Relaxed structures from a DFT study of Mg on Si's site next to a vacancy of N in Si3N4 (P63/m)

They can include metastable forms and reference structures, such as a clean host or a free molecule. Learned potentials proposed many of the starting structures, and made any amorphous part.

A periodic cell (MgN95Si71, charge -1), relaxed in HSE06:
167
Lattice="0 -13.173 0 11.4082 -6.5865 0 -3.8027 6.5865 11.6245" pbc="T T T"
N 8.619 -15.352 0.721
Si 5.353 -14.812 0.723
Mg 2.568 -14.303 0.725
Si 10.025 -14.33 0.719
N 5.139 -13.055 0.725
N 1.395 -11.193 0.726
N 8.988 -11.2 0.722
Si -0.183 -10.502 0.725
Si 7.392 -10.515 0.724
N 0.003 -8.776 0.724
N 7.609 -8.796 0.728
N 4.827 -8.732 0.729
Si 1.596 -8.096 0.726
Si 9.213 -8.126 0.727
Si 6.243 -7.743 0.732
N 1.43 -6.367 0.725
N 9.034 -6.391 0.726
N 5.207 -4.635 0.729
Si 3.657 -3.852 0.727
N 0.985 -2.272 0.726
N 10.401 -17.578 2.182
Si 7.82 -15.862 2.174
N 6.217 -15.184 2.181
N 9.985 -13.379 2.165
Si 5.145 -12.046 2.175
Si 9.825 -11.65 2.176
Si 2.222 -11.639 2.211
N 6.578 -11.034 2.165
N 3.819 -10.946 2.173
Si 4.022 -9.245 2.176
N 10.026 -8.574 2.19
N 2.434 -8.542 2.178
N 6.216 -6.796 2.188
Si 1.399 -5.409 2.172
Si 9.01 -5.441 2.179
Si 6.033 -5.076 2.189
N 0.003 -4.407 2.213
N 2.816 -4.377 2.164
N 7.623 -4.403 2.179
Si 0.226 -2.675 2.158
N 2.47 -13.271 2.362
N 8.615 -15.347 3.624
Si 5.39 -14.692 3.632
Si 10.017 -14.319 3.616
N 5.245 -12.971 3.641
N 8.975 -11.207 3.624
Si -0.206 -10.476 3.639
Si 7.386 -10.514 3.619
N -0.006 -8.758 3.628
N 4.822 -8.75 3.636
N 7.602 -8.794 3.633
Si 1.595 -8.098 3.628
Si 9.199 -8.119 3.633
Si 6.232 -7.746 3.639
N 1.441 -6.368 3.624
N 9.023 -6.388 3.636
N 5.183 -4.62 3.633
Si 3.6 -3.898 3.632
N 1.019 -2.179 3.643
N 3.8 -2.184 3.592
N 1.383 -11.128 3.663
Si 2.404 -1.115 3.656
Si 5.188 -12.019 5.086
Si 2.208 -11.654 5.091
N 3.806 -10.98 5.088
N 6.584 -10.992 5.083
Si 4.012 -9.263 5.082
N 2.431 -8.549 5.083
N -1.418 -6.788 5.062
N 6.201 -6.792 5.089
Si 1.386 -5.424 5.079
Si 8.992 -5.432 5.085
Si -1.593 -5.061 5.077
Si 6.015 -5.068 5.087
N 0 -4.393 5.094
N 2.79 -4.402 5.082
N 7.606 -4.396 5.078
Si 0.215 -2.674 5.084
Si 7.811 -2.68 5.079
N -1.377 -1.975 5.092
N 6.223 -1.981 5.083
N 2.379 -0.204 5.142
N -1.022 2.185 5.088
N 8.619 -15.356 6.524
N 5.223 -12.968 6.54
N 8.98 -11.193 6.526
Si -0.207 -10.492 6.54
Si 7.396 -10.493 6.533
N -0.002 -8.776 6.534
N 4.819 -8.76 6.538
N 7.606 -8.776 6.541
Si 1.591 -8.103 6.533
Si 9.201 -8.105 6.542
Si -1.392 -7.74 6.509
Si 6.224 -7.74 6.541
N 1.418 -6.378 6.531
N 9.023 -6.377 6.542
N 5.176 -4.616 6.536
Si 3.592 -3.908 6.54
N 3.8 -2.193 6.537
Si 5.393 -1.521 6.538
N 1.376 -11.195 6.551
N 1.016 -2.186 6.551
Si 2.412 -1.158 6.563
N -1.426 -6.791 7.931
Si 5.19 -12.019 7.993
N 3.806 -10.981 7.993
N 6.583 -10.985 7.987
Si 4.01 -9.264 7.987
N 2.423 -8.563 7.986
N 6.19 -6.787 7.99
Si 1.382 -5.433 7.988
Si -1.598 -5.067 7.985
Si 6.014 -5.06 7.991
N 0 -4.397 7.997
N 2.783 -4.41 7.989
N 7.607 -4.392 7.978
Si 0.208 -2.681 8
Si 7.82 -2.673 7.993
N -1.372 -1.962 7.995
N 6.226 -1.98 7.986
N 2.398 -0.207 8.011
Si -2.415 1.163 7.995
Si 2.213 1.517 7.996
N -1.013 2.186 7.996
Si 7.399 -10.475 9.436
N 4.813 -8.757 9.442
N 7.6 -8.757 9.444
Si 1.588 -8.105 9.438
Si -1.398 -7.701 9.417
Si 6.216 -7.731 9.444
N 1.442 -6.385 9.432
N 5.172 -4.622 9.442
N -2.422 -4.542 9.414
N 1.019 -2.168 9.448
N 3.798 -2.21 9.448
Si -2.207 -1.511 9.449
Si 5.395 -1.534 9.445
N 5.222 0.198 9.442
Si -0.201 2.689 9.446
N -2.783 4.408 9.433
N -0.002 -8.771 9.48
Si 3.582 -3.929 9.454
Si 2.427 -1.162 9.454
N -2.362 0.22 9.451
N 1.382 1.969 9.45
N -1.333 -6.685 10.712
Si 5.208 -12.028 10.897
N 3.821 -10.989 10.894
N 6.598 -10.99 10.894
Si 4.018 -9.275 10.894
N 2.415 -8.597 10.889
N 6.183 -6.792 10.897
Si 1.341 -5.461 10.899
Si -1.582 -5.053 10.865
Si 6.023 -5.064 10.892
N 0.015 -4.361 10.908
N 2.775 -4.449 10.907
N 7.609 -4.407 10.86
Si 0.219 -2.66 10.906
Si 7.832 -2.675 10.918
N -1.369 -1.955 10.9
N 6.222 -1.988 10.888
N 2.413 -0.21 10.902
Si -2.404 1.178 10.903
Si 2.23 1.511 10.893
N -0.986 2.211 10.913

A periodic cell (MgN95Si71, charge -1), relaxed in HSE06:
167
Lattice="0 -13.173 0 11.4082 -6.5865 0 -3.8027 6.5865 11.6245" pbc="T T T"
N 8.624 -15.337 0.731
Si 5.398 -14.685 0.723
Si 10.034 -14.333 0.734
N 5.244 -12.954 0.719
N 1.369 -11.207 0.719
N 8.985 -11.206 0.728
Si -0.22 -10.514 0.714
Si 7.403 -10.484 0.727
N -0.004 -8.795 0.727
N 4.822 -8.766 0.738
N 7.602 -8.771 0.687
Si 1.593 -8.119 0.728
Si 9.192 -8.106 0.727
N 1.417 -6.388 0.731
N 9.048 -6.385 0.736
Si 3.596 -3.89 0.733
N 1.009 -2.174 0.719
N 3.796 -2.172 0.723
Si 2.411 -1.146 0.71
Si 6.207 -7.702 0.751
N 5.185 -4.541 0.757
N 10.387 -17.579 2.178
Si 7.815 -15.85 2.177
N 6.233 -15.136 2.178
N 2.384 -13.374 2.157
N 10.003 -13.379 2.184
Si 5.188 -12.011 2.174
Si 9.817 -11.655 2.182
Si 2.209 -11.648 2.172
N 3.803 -10.98 2.188
N 6.592 -10.989 2.177
Si 4.017 -9.261 2.179
N 2.425 -8.561 2.187
N 10.025 -8.567 2.178
N 6.182 -6.791 2.237
Si 1.386 -5.433 2.18
Si 8.99 -5.433 2.181
Si 6.01 -5.067 2.185
N 0 -4.396 2.172
N 2.781 -4.401 2.183
N 7.608 -4.394 2.182
Si 0.205 -2.681 2.174
N 8.622 -15.347 3.632
Si 5.393 -14.69 3.627
Si 10.026 -14.327 3.636
N 5.221 -12.964 3.625
N 1.374 -11.193 3.62
N 8.979 -11.203 3.631
Si -0.209 -10.493 3.628
Si 7.394 -10.494 3.634
N 0 -8.776 3.636
N 4.818 -8.772 3.646
N 7.603 -8.78 3.632
Si 1.595 -8.105 3.637
Si 9.195 -8.108 3.633
N 1.417 -6.377 3.637
N 9.026 -6.382 3.635
N 5.179 -4.609 3.646
Si 3.595 -3.906 3.635
N 1.013 -2.183 3.619
N 3.8 -2.19 3.629
Si 2.411 -1.154 3.604
Si 6.214 -7.744 3.657
N 2.377 -0.204 5.026
Si 5.184 -12.02 5.082
Si 2.205 -11.654 5.079
N 3.802 -10.983 5.092
N 6.585 -10.996 5.084
Si 4.01 -9.267 5.095
N 2.43 -8.549 5.09
N -1.416 -6.787 5.085
N 6.201 -6.793 5.106
Si 1.387 -5.424 5.09
Si 8.993 -5.433 5.087
Si -1.591 -5.061 5.086
Si 6.015 -5.069 5.09
N 0.001 -4.392 5.073
N 2.79 -4.401 5.09
N 7.608 -4.394 5.088
Si 0.214 -2.673 5.087
Si 7.813 -2.678 5.082
N -1.38 -1.98 5.081
N 6.226 -1.976 5.08
N -1.023 2.188 5.082
N 8.616 -15.344 6.536
N 5.245 -12.971 6.527
N 8.975 -11.209 6.537
N 1.381 -11.128 6.509
Si -0.207 -10.475 6.531
Si 7.385 -10.516 6.548
N -0.006 -8.757 6.539
N 4.821 -8.754 6.543
N 7.601 -8.796 6.543
Si 1.596 -8.098 6.543
Si 9.197 -8.12 6.54
Si -1.39 -7.731 6.539
Si 6.229 -7.748 6.548
N 1.44 -6.367 6.546
N 9.024 -6.388 6.536
N 5.184 -4.618 6.545
Si 3.602 -3.897 6.541
N 1.019 -2.179 6.527
Si 5.391 -1.519 6.533
Si 2.405 -1.115 6.512
N 3.8 -2.184 6.574
N 2.47 -0.098 7.807
Si 5.144 -12.047 7.993
N 6.578 -11.035 8.002
N 3.818 -10.947 8.003
Si 4.021 -9.247 8.001
N 2.434 -8.542 7.995
N -1.423 -6.793 7.991
N 6.215 -6.796 7.997
Si 1.399 -5.409 7.998
Si -1.583 -5.064 7.987
Si 6.033 -5.076 7.988
N 0.003 -4.407 7.955
N 2.816 -4.376 8.008
N 7.623 -4.403 7.989
Si 0.226 -2.675 8.013
Si 7.821 -2.689 7.988
N -1.383 -1.988 7.982
N 6.217 -2.011 7.984
Si -2.398 1.145 7.992
Si 2.221 1.533 7.96
N -1.008 2.183 7.988
Si 7.391 -10.515 9.443
N 0.003 -8.776 9.443
N 7.609 -8.796 9.447
N 4.826 -8.732 9.449
Si 1.595 -8.096 9.445
Si -1.383 -7.744 9.438
N 1.43 -6.367 9.444
N -2.42 -4.614 9.441
N 5.207 -4.635 9.448
Si 3.656 -3.852 9.446
N 0.985 -2.272 9.445
Si 5.352 -1.639 9.442
Si -2.196 -1.54 9.446
Mg 2.568 -1.13 9.444
N 5.139 0.118 9.444
N -2.375 0.195 9.445
N 1.395 1.98 9.445
Si -0.184 2.671 9.444
N -2.789 4.407 9.44
Si 6.242 -7.743 9.451
N 6.577 -11.034 10.884
N 3.818 -10.946 10.892
Si 4.022 -9.246 10.896
N 2.434 -8.542 10.897
N -1.423 -6.793 10.884
N 6.216 -6.796 10.907
Si 1.399 -5.409 10.891
Si -1.583 -5.064 10.895
Si 6.032 -5.076 10.908
N 0.003 -4.407 10.932
N 2.816 -4.377 10.883
N 7.623 -4.403 10.898
Si 0.226 -2.676 10.877
Si 7.82 -2.689 10.893
N -1.383 -1.987 10.909
N 6.216 -2.011 10.9
Si -2.399 1.145 10.899
Si 5.144 1.127 10.894
Si 2.221 1.534 10.93
N -1.007 2.182 10.901
N 2.469 -0.098 11.081

A periodic cell (MgN95Si71, charge -2, net moment 1 μB), relaxed in HSE06:
167
Lattice="0 -13.173 0 11.4082 -6.5865 0 -3.8027 6.5865 11.6245" pbc="T T T"
N 8.632 -15.356 0.716
Si 5.353 -14.724 0.722
Si 10.027 -14.325 0.717
N 5.218 -12.976 0.726
N 1.392 -11.187 0.728
N 8.993 -11.193 0.721
Si -0.187 -10.504 0.727
Si 7.4 -10.505 0.724
N 0 -8.779 0.725
N 7.626 -8.789 0.731
N 4.83 -8.74 0.737
Si 1.591 -8.103 0.731
Si 9.23 -8.119 0.726
Si 6.25 -7.745 0.736
N 1.398 -6.383 0.728
N 9.034 -6.385 0.725
N 5.195 -4.722 0.731
Si 3.64 -3.937 0.728
N 3.883 -2.31 0.722
Mg 2.189 -1.271 0.726
N 10.403 -17.584 2.184
Si 7.812 -15.847 2.165
N 6.247 -15.132 2.179
N 9.99 -13.369 2.163
Si 5.165 -12.025 2.17
Si 2.21 -11.662 2.211
Si 9.836 -11.635 2.173
N 3.809 -10.956 2.184
N 6.586 -11 2.175
Si 4.019 -9.255 2.184
N 10.057 -8.555 2.186
N 2.435 -8.538 2.184
N 6.235 -6.808 2.198
Si 1.384 -5.431 2.183
Si 9.002 -5.435 2.179
Si 6.029 -5.087 2.184
N 0.015 -4.388 2.2
N 2.796 -4.44 2.179
N 7.617 -4.397 2.177
Si 0.296 -2.641 2.181
N 2.355 -13.305 2.342
N 8.628 -15.354 3.613
Si 5.383 -14.693 3.616
Si 10.018 -14.318 3.611
N 5.227 -12.963 3.633
N 8.984 -11.199 3.624
Si -0.207 -10.482 3.641
Si 7.396 -10.504 3.625
N -0.01 -8.765 3.624
N 4.827 -8.753 3.64
N 7.619 -8.789 3.645
Si 1.588 -8.107 3.635
Si 9.218 -8.115 3.633
Si 6.241 -7.751 3.644
N 1.403 -6.384 3.639
N 9.026 -6.385 3.636
N 5.176 -4.622 3.626
Si 3.586 -3.895 3.623
N 1.387 -11.117 3.669
N 1.027 -2.19 3.731
N 3.796 -2.187 3.662
Si 2.402 -1.125 3.666
Si 5.182 -12.019 5.079
Si 2.207 -11.648 5.098
N 3.805 -10.974 5.095
N 6.586 -10.993 5.082
Si 4.011 -9.26 5.086
N 2.431 -8.546 5.089
N -1.425 -6.788 5.058
N 6.2 -6.792 5.091
Si 1.38 -5.432 5.088
Si 8.987 -5.432 5.084
Si -1.595 -5.064 5.079
Si 6.008 -5.066 5.079
N -0.005 -4.401 5.113
N 2.787 -4.419 5.085
N 7.602 -4.396 5.069
Si 0.21 -2.683 5.129
Si 7.808 -2.677 5.056
N -1.38 -1.978 5.105
N 6.224 -1.973 5.074
N -1.021 2.177 5.091
N 2.386 -0.193 5.15
N 8.62 -15.358 6.493
N 5.219 -12.967 6.535
N 8.976 -11.19 6.525
Si -0.212 -10.495 6.546
Si 7.393 -10.494 6.534
N -0.005 -8.779 6.517
N 4.819 -8.76 6.539
N 7.6 -8.777 6.549
Si 1.587 -8.106 6.541
Si 9.195 -8.106 6.547
Si -1.393 -7.741 6.505
Si 6.22 -7.74 6.543
N 1.413 -6.381 6.542
N 9.014 -6.381 6.539
N 5.172 -4.617 6.532
Si 3.585 -3.909 6.536
N 3.794 -2.195 6.55
Si 5.387 -1.523 6.527
N 1.376 -11.19 6.559
N 1.014 -2.181 6.584
Si 2.412 -1.153 6.568
N -1.42 -6.782 7.924
Si 7.814 -2.681 7.949
Si 5.185 -12.02 7.989
N 3.803 -10.979 7.994
N 6.581 -10.989 7.986
Si 4.009 -9.262 7.991
N 2.428 -8.556 7.99
N 6.182 -6.788 7.99
Si 1.377 -5.433 7.997
Si -1.599 -5.064 7.985
Si 6.011 -5.062 7.985
N -0.002 -4.391 8.002
N 2.784 -4.413 7.992
N 7.601 -4.4 7.961
Si 0.206 -2.677 8.022
N -1.376 -1.961 8.002
N 6.223 -1.98 7.971
N 2.399 -0.203 8.019
Si -2.421 1.157 7.993
Si 2.208 1.522 8.007
N -1.014 2.167 7.996
N -2.776 4.396 9.347
Si 7.397 -10.481 9.437
N -0.004 -8.774 9.408
N 4.825 -8.765 9.438
N 7.594 -8.763 9.448
Si -1.4 -7.712 9.409
Si 6.215 -7.73 9.445
N 1.424 -6.378 9.443
N 5.181 -4.615 9.44
N -2.419 -4.533 9.413
Si 3.592 -3.919 9.448
N 3.815 -2.205 9.444
Si 5.414 -1.53 9.443
N -2.402 0.204 9.442
N 5.225 0.201 9.439
Si 1.583 -8.107 9.451
N 1.023 -2.168 9.464
Si -2.216 -1.519 9.453
Si 2.437 -1.165 9.457
N 1.377 1.969 9.46
Si -0.214 2.691 9.458
N -1.446 -6.72 10.733
Si 5.2 -12.021 10.896
N 3.816 -10.983 10.892
N 6.599 -10.996 10.894
Si 4.01 -9.26 10.891
N 2.446 -8.544 10.888
N 6.186 -6.783 10.894
Si 1.361 -5.44 10.906
Si -1.593 -5.077 10.87
Si 6.033 -5.048 10.892
N 0.005 -4.37 10.905
N 2.784 -4.416 10.899
N 7.62 -4.388 10.875
Si 0.215 -2.669 10.915
N -1.369 -1.952 10.904
N 6.253 -1.969 10.89
N 2.433 -0.221 10.901
Si -2.419 1.156 10.898
Si 2.227 1.5 10.902
N -1.006 2.146 10.901
Si -3.508 3.946 10.896
